Relaxed structures: R-3c GaF3(01-12) on R-3c Ga2O3(01-12)

1 cell of GaF3(01-12) on 1 of Ga2O3(01-12), with [2-1-10] along [2-1-10]; the film is strained by +3.2% and +2.2% in the plane and +0.1% along its normal. The learned potential PET-MAD placed the film on the substrate, for up to three pairs of terminations. DFT then relaxed up to 6 Å on each side of the interface, with the rest of the substrate held and the rest of the film rigid, and the same atoms of each slab alone.

The interface (36 F, 32 Ga and 30 O atoms), relaxed in r2SCAN+rVV10:
98
Lattice="4.9855 0 0 0 5.3197 0 0 0 53.76" pbc="T T F"
O 1.763 0.865 7.455
O 0.734 3.525 7.455
Ga 2.32 2.64 7.88
Ga 0.178 5.299 7.88
O 4.029 1.434 8.444
O 3.454 4.095 8.444
Ga 2.539 0.275 9.256
Ga 4.943 2.933 9.255
O 1.713 2.186 9.687
O 0.785 4.846 9.686
O 3.261 0.429 11.041
O 4.22 3.087 11.04
Ga 2.491 2.326 11.412
Ga 0.003 4.985 11.41
O 0.98 1.133 12.169
O 1.513 3.793 12.169
Ga 0 2.605 12.933
Ga 2.493 5.265 12.933
O 3.249 1.842 13.271
O 4.229 4.502 13.271
O 1.736 0.101 14.698
O 0.756 2.76 14.698
Ga 2.493 1.997 15.035
Ga 0 4.657 15.035
O 4.005 0.809 15.8
O 3.473 3.469 15.8
Ga 0 2.281 16.564
Ga 2.493 4.941 16.564
O 1.736 1.518 16.901
O 0.756 4.178 16.901
O 4.229 2.437 18.329
O 3.249 5.097 18.329
Ga 2.493 1.674 18.666
Ga 0 4.333 18.666
O 0.986 0.479 19.448
O 1.508 3.139 19.416
Ga 0.025 1.954 20.21
Ga 2.476 4.614 20.199
O 4.21 3.844 20.486
O 3.27 1.204 20.563
O 1.747 4.678 21.946
O 0.835 2.193 21.97
Ga 4.956 4.075 22.188
Ga 2.634 1.393 22.376
O 4.118 0.192 23.009
O 3.617 2.925 23.171
Ga 0.238 1.697 23.796
Ga 2.448 4.352 23.845
O 1.85 0.8 24.02
O 1.021 3.359 24.674
F 4.268 1.18 25.266
F 2.821 4.505 26.196
F 2.171 1.763 26.593
Ga 1.204 3.382 26.612
Ga 3.74 0.787 26.944
F 0.278 4.979 27.093
F 4.696 2.413 27.326
F 1.831 3.383 28.498
F 3.137 0.534 28.642
F 0.319 1.578 29.91
F 4.781 4.251 29.933
Ga 1.314 3.171 30.303
Ga 3.805 0.499 30.39
F 2.834 2.094 30.775
F 2.283 4.748 30.793
F 4.442 0.319 32.111
F 0.679 2.978 32.108
F 2.289 1.222 33.423
F 2.832 3.883 33.438
Ga 3.805 0.142 33.877
Ga 1.312 2.796 33.879
F 4.776 1.718 34.329
F 0.341 4.383 34.312
F 1.949 2.608 35.647
F 3.172 5.267 35.644
F 0.339 0.853 36.974
F 4.781 3.511 36.959
Ga 1.313 2.431 37.413
Ga 3.804 5.085 37.415
F 2.834 1.353 37.848
F 2.283 4.007 37.865
F 0.679 2.237 39.18
F 4.442 4.898 39.183
F 2.289 0.481 40.495
F 2.832 3.142 40.51
Ga 3.812 4.727 40.913
Ga 1.324 2.062 40.981
F 4.8 0.972 41.384
F 0.319 3.635 41.383
F 3.127 4.611 42.645
F 1.888 1.943 42.798
F 0.366 0.223 44.103
F 4.902 3.02 44.127
Ga 3.834 4.512 44.343
Ga 1.383 1.83 44.667
F 2.933 0.686 44.951
F 2.506 3.403 45
F 0.775 1.709 46.294

The strained slab of R-3c GaF3(01-12) alone (36 F and 12 Ga atoms), relaxed in r2SCAN+rVV10:
48
Lattice="4.9855 0 0 0 5.3197 0 0 0 34.56" pbc="T T F"
F 4.331 0.869 6.631
F 2.609 4.487 7.924
F 2.179 1.885 7.98
Ga 3.732 0.74 8.261
Ga 1.28 3.381 8.582
F 4.748 2.35 8.822
F 0.212 4.872 8.794
F 3.228 0.624 10.128
F 1.983 3.289 10.282
F 0.32 1.588 11.542
F 4.793 4.248 11.545
Ga 3.792 0.503 11.947
Ga 1.303 3.161 12.014
F 2.833 2.092 12.411
F 2.281 4.746 12.428
F 4.441 0.317 13.746
F 0.678 2.975 13.743
F 2.287 1.219 15.058
F 2.831 3.881 15.073
Ga 3.804 0.139 15.512
Ga 1.31 2.793 15.514
F 0.34 4.381 15.947
F 4.774 1.716 15.964
F 1.948 2.606 17.283
F 3.17 5.265 17.28
F 0.338 0.85 18.609
F 4.78 3.509 18.595
Ga 1.311 2.429 19.049
Ga 3.803 5.083 19.051
F 2.833 1.351 19.483
F 2.281 4.005 19.501
F 0.678 2.235 20.816
F 4.441 4.896 20.819
F 2.287 0.479 22.131
F 2.831 3.14 22.146
Ga 3.811 4.725 22.548
Ga 1.323 2.06 22.616
F 4.799 0.97 23.019
F 0.317 3.633 23.019
F 3.126 4.609 24.281
F 1.886 1.94 24.434
F 0.365 0.221 25.738
F 4.9 3.018 25.762
Ga 3.833 4.509 25.979
Ga 1.382 1.828 26.302
F 2.932 0.683 26.587
F 2.505 3.401 26.636
F 0.773 1.706 27.929
